Relaxed structures: Fm-3m PbTe(100) on P-4m2 Si3Ge(112) [diamond structure (110)]

6 cells of PbTe(100) on 3 of Si3Ge(112), with [011] along [20-1]; the film is strained by +3.1% and −2.9% in the plane and +0.2% along its normal. The learned potential PET-MAD placed the film on the substrate, for up to three pairs of terminations. DFT then relaxed up to 6 Å on each side of the interface, with the rest of the substrate held and the rest of the film rigid, and the same atoms of each slab alone.

The interface (36 Ge, 12 H, 42 Pb, 108 Si and 42 Te atoms), relaxed in r2SCAN+rVV10:
240
Lattice="5.4703 7.7543 0 -10.9406 7.7543 0 0 0 60.48" pbc="T T F"
H -1.89 1.839 7.783
H -4.942 3.796 7.768
H 0.528 3.796 7.768
H -7.316 5.804 7.753
H -1.846 5.804 7.753
H 3.625 5.804 7.753
H -10.456 7.722 7.795
H -4.986 7.722 7.795
H 0.485 7.722 7.795
H -7.36 9.593 7.783
H -1.89 9.593 7.783
H -4.942 11.55 7.768
Si -4.063 3.798 8.976
Si 1.407 3.798 8.976
Ge -2.754 5.775 8.993
Ge 2.717 5.775 8.993
Si -9.588 7.719 9.012
Si -4.117 7.719 9.012
Si 1.353 7.719 9.012
Si -8.218 9.62 9.009
Si -2.747 9.62 9.009
Si 2.723 9.62 9.009
Si -4.063 11.552 8.976
Ge -2.754 13.53 8.993
Si -1.355 1.853 10.896
Ge 0.006 3.818 10.905
Si -6.844 5.774 10.932
Si -1.374 5.774 10.932
Si -5.474 7.686 10.924
Si -0.004 7.686 10.924
Si -6.826 9.607 10.896
Si -1.355 9.607 10.896
Ge -5.465 11.573 10.905
Ge 0.006 11.573 10.905
Si -6.844 13.529 10.932
Si -5.474 15.441 10.924
Si -9.567 7.663 12.829
Si -4.097 7.663 12.829
Si 1.374 7.663 12.829
Ge -8.206 9.629 12.848
Ge -2.736 9.629 12.848
Ge 2.735 9.629 12.848
Si -4.105 3.836 12.871
Si 1.366 3.836 12.871
Si -2.733 5.747 12.853
Si 2.737 5.747 12.853
Si -4.105 11.59 12.871
Si -2.733 13.502 12.853
Si -1.368 1.885 14.804
Si 0 3.805 14.785
Si -6.838 5.724 14.766
Si -1.368 5.724 14.766
Ge -5.47 7.682 14.785
Ge 0 7.682 14.785
Si -6.838 9.64 14.804
Si -1.368 9.64 14.804
Si -5.47 11.559 14.785
Si 0 11.559 14.785
Si -6.838 13.478 14.766
Ge -5.47 15.436 14.785
Si -4.103 3.794 16.704
Si 1.368 3.794 16.704
Ge -2.735 5.752 16.723
Ge 2.735 5.752 16.723
Si -9.573 7.71 16.742
Si -4.103 7.71 16.742
Si 1.368 7.71 16.742
Si -8.205 9.629 16.723
Si -2.735 9.629 16.723
Si 2.735 9.629 16.723
Si -4.103 11.549 16.704
Ge -2.735 13.507 16.723
Si -1.368 1.865 18.643
Si -6.838 9.619 18.643
Si -1.368 9.619 18.643
Ge 0 3.823 18.662
Si -6.838 5.781 18.681
Si -1.368 5.781 18.681
Si -5.47 7.7 18.662
Si 0 7.7 18.662
Ge -5.47 11.577 18.662
Ge 0 11.577 18.662
Si -6.838 13.535 18.681
Si -5.47 15.454 18.662
Si -4.103 3.851 20.62
Si 1.368 3.851 20.62
Si -2.735 5.77 20.6
Si 2.735 5.77 20.6
Si -9.573 7.69 20.581
Si -4.103 7.69 20.581
Si 1.368 7.69 20.581
Ge -8.205 9.648 20.6
Ge -2.735 9.648 20.6
Ge 2.735 9.648 20.6
Si -4.103 11.605 20.62
Si -2.735 13.525 20.6
Si 0 3.841 22.539
Si -6.838 5.76 22.52
Si -1.368 5.76 22.52
Ge -5.47 7.718 22.539
Ge 0 7.718 22.539
Si -5.47 11.595 22.539
Si 0 11.595 22.539
Si -6.838 13.514 22.52
Ge -5.47 15.472 22.539
Si -1.368 1.922 22.558
Si -6.838 9.676 22.558
Si -1.368 9.676 22.558
Si -4.103 3.831 24.458
Si 1.368 3.831 24.458
Ge -2.735 5.788 24.478
Ge 2.735 5.789 24.478
Si -9.573 7.746 24.497
Si -4.103 7.746 24.497
Si 1.368 7.746 24.497
Si -8.205 9.666 24.478
Si -2.735 9.666 24.478
Si 2.735 9.666 24.478
Si -4.103 11.585 24.458
Ge -2.735 13.543 24.478
Si -1.328 9.605 26.338
Ge 0.011 3.839 26.448
Si -6.792 5.787 26.379
Si -1.352 5.796 26.434
Si -5.478 7.724 26.396
Si 0.043 7.701 26.449
Si 5.45 7.747 26.412
Si -6.845 9.643 26.405
Ge -5.52 11.621 26.378
Ge 0.02 11.566 26.44
Si -1.4 1.899 26.454
Si 4.077 5.835 26.469
Ge -2.743 9.594 28.212
Si -4.02 11.595 28.23
Si -2.748 13.553 28.213
Si -2.748 5.763 28.317
Si -4.125 7.649 28.297
Si -9.564 7.697 28.299
Si -4.096 3.855 28.431
Si 1.412 3.885 28.419
Si 2.751 5.815 28.434
Ge -8.215 9.656 28.367
Si 1.317 7.703 28.466
Ge 2.732 9.645 28.482
Si -5.483 11.628 30.013
Si -6.898 5.803 30.125
Si -6.677 9.62 30.206
Si -1.478 9.665 30.189
Si -0.176 11.594 30.22
Si -0.049 3.98 30.258
Si -1.564 5.758 30.318
Ge -10.757 7.696 30.34
Si -6.756 13.545 30.34
Si -1.192 1.889 30.357
Ge -5.331 7.656 30.367
Ge -0.135 7.698 30.392
Pb -3.614 10.084 31.828
Te -2.997 13.142 32.115
Te -5.091 3.829 32.728
Te 0.897 4.564 32.656
Te -7.397 9.719 32.667
Te -1.981 1.526 32.768
Pb -2.272 4.882 32.932
Pb 0.725 7.671 33.038
Pb -7.133 12.844 32.985
Pb -9.971 8.015 33.063
Pb -5.502 6.976 33.231
Te -2.478 7.894 33.55
Te -2.064 4.775 36.526
Te -5.719 7.382 36.529
Te -9.34 9.956 36.483
Te -2.978 11.248 36.461
Te -6.619 13.862 36.516
Pb -1.659 1.501 36.575
Pb -5.353 3.974 36.576
Pb 1.028 5.271 36.574
Pb -8.982 6.586 36.585
Pb -2.569 7.952 36.583
Te 0.691 8.681 36.559
Pb -6.226 10.511 36.593
Te -1.603 1.563 39.686
Te -5.25 4.148 39.686
Pb -2.059 4.794 39.686
Te 1.132 5.44 39.686
Te -8.897 6.733 39.686
Pb -5.706 7.379 39.686
Te -2.515 8.025 39.686
Pb 0.676 8.671 39.686
Pb -9.353 9.964 39.686
Te -6.162 10.61 39.686
Pb -2.971 11.256 39.686
Pb -6.618 13.841 39.686
Pb -1.603 1.563 42.945
Pb -5.25 4.148 42.945
Te -2.059 4.794 42.945
Pb 1.132 5.44 42.945
Pb -8.897 6.733 42.945
Te -5.706 7.379 42.945
Pb -2.515 8.025 42.945
Te 0.676 8.671 42.945
Te -9.353 9.964 42.945
Pb -6.162 10.61 42.945
Te -2.971 11.256 42.945
Te -6.618 13.841 42.945
Te -1.603 1.563 46.204
Te -5.25 4.148 46.204
Pb -2.059 4.794 46.204
Te 1.132 5.44 46.204
Te -8.897 6.733 46.204
Pb -5.706 7.379 46.204
Te -2.515 8.025 46.204
Pb 0.676 8.671 46.204
Pb -9.353 9.964 46.204
Te -6.162 10.61 46.204
Pb -2.971 11.256 46.204
Pb -6.618 13.841 46.204
Te -2.058 4.781 49.495
Te -5.705 7.365 49.495
Te 0.677 8.658 49.495
Te -9.352 9.95 49.495
Te -2.97 11.243 49.495
Te -6.617 13.827 49.495
Pb -1.6 1.559 49.589
Pb -5.247 4.144 49.589
Pb 1.135 5.436 49.589
Pb -8.893 6.729 49.589
Pb -2.511 8.021 49.589
Pb -6.158 10.606 49.589
Pb -2.065 4.81 52.561
Pb -5.711 7.394 52.561
Pb 0.671 8.687 52.561
Pb -9.358 9.979 52.561
Pb -2.976 11.272 52.561
Pb -6.623 13.856 52.561
Te -1.612 1.557 52.71
Te -5.259 4.141 52.71
Te 1.123 5.434 52.71
Te -8.906 6.726 52.71
Te -2.524 8.018 52.71
Te -6.171 10.603 52.71

The strained slab of Fm-3m PbTe(100) alone (42 Pb and 42 Te atoms), relaxed in r2SCAN+rVV10:
84
Lattice="5.4703 7.7543 0 -10.9406 7.7543 0 0 0 33.6" pbc="T T F"
Te -1.606 1.297 7.039
Te -5.263 3.877 7.038
Te 1.126 5.172 7.036
Te -8.903 6.465 7.04
Te -2.524 7.756 7.043
Te -6.167 10.341 7.036
Pb -1.984 4.658 7.178
Pb -5.63 7.243 7.183
Pb 0.75 8.533 7.183
Pb -9.272 9.828 7.181
Pb -2.892 11.118 7.187
Pb -6.538 13.707 7.18
Pb -1.575 1.337 10.168
Pb -5.223 3.924 10.168
Pb 1.157 5.215 10.167
Pb -8.869 6.507 10.168
Pb -2.489 7.8 10.173
Pb -6.133 10.384 10.166
Te -2.043 4.547 10.253
Te -5.69 7.128 10.255
Te 0.693 8.425 10.254
Te -9.334 9.716 10.254
Te -2.953 11.008 10.256
Te -6.6 13.592 10.253
Te -1.572 1.349 13.54
Te -5.218 3.934 13.54
Pb -2.027 4.58 13.54
Te 1.164 5.227 13.54
Te -8.865 6.519 13.54
Pb -5.674 7.165 13.54
Te -2.483 7.811 13.54
Pb 0.708 8.458 13.54
Pb -9.321 9.75 13.54
Te -6.13 10.396 13.54
Pb -2.939 11.042 13.54
Pb -6.586 13.627 13.54
Pb -1.572 1.349 16.799
Pb -5.218 3.934 16.799
Te -2.027 4.58 16.799
Pb 1.164 5.227 16.799
Pb -8.865 6.519 16.799
Te -5.674 7.165 16.799
Pb -2.483 7.811 16.799
Te 0.708 8.458 16.799
Te -9.321 9.75 16.799
Pb -6.13 10.396 16.799
Te -2.939 11.042 16.799
Te -6.586 13.627 16.799
Te -1.572 1.349 20.058
Te -5.218 3.934 20.058
Pb -2.027 4.58 20.058
Te 1.164 5.227 20.058
Te -8.865 6.519 20.058
Pb -5.674 7.165 20.058
Te -2.483 7.811 20.058
Pb 0.708 8.458 20.058
Pb -9.321 9.75 20.058
Te -6.13 10.396 20.058
Pb -2.939 11.042 20.058
Pb -6.586 13.627 20.058
Te -2.027 4.567 23.349
Te -5.673 7.152 23.349
Te 0.709 8.444 23.349
Te -9.32 9.736 23.349
Te -2.938 11.029 23.349
Te -6.585 13.614 23.349
Pb -1.568 1.346 23.444
Pb -5.215 3.93 23.444
Pb 1.167 5.223 23.444
Pb -8.862 6.515 23.444
Pb -2.48 7.808 23.444
Pb -6.127 10.392 23.444
Pb -2.033 4.596 26.416
Pb -5.68 7.181 26.416
Pb 0.702 8.473 26.416
Pb -9.327 9.765 26.416
Pb -2.945 11.058 26.416
Pb -6.591 13.643 26.416
Te -1.58 1.343 26.564
Te -5.227 3.928 26.564
Te 1.155 5.22 26.564
Te -8.874 6.513 26.564
Te -2.492 7.805 26.564
Te -6.139 10.39 26.564
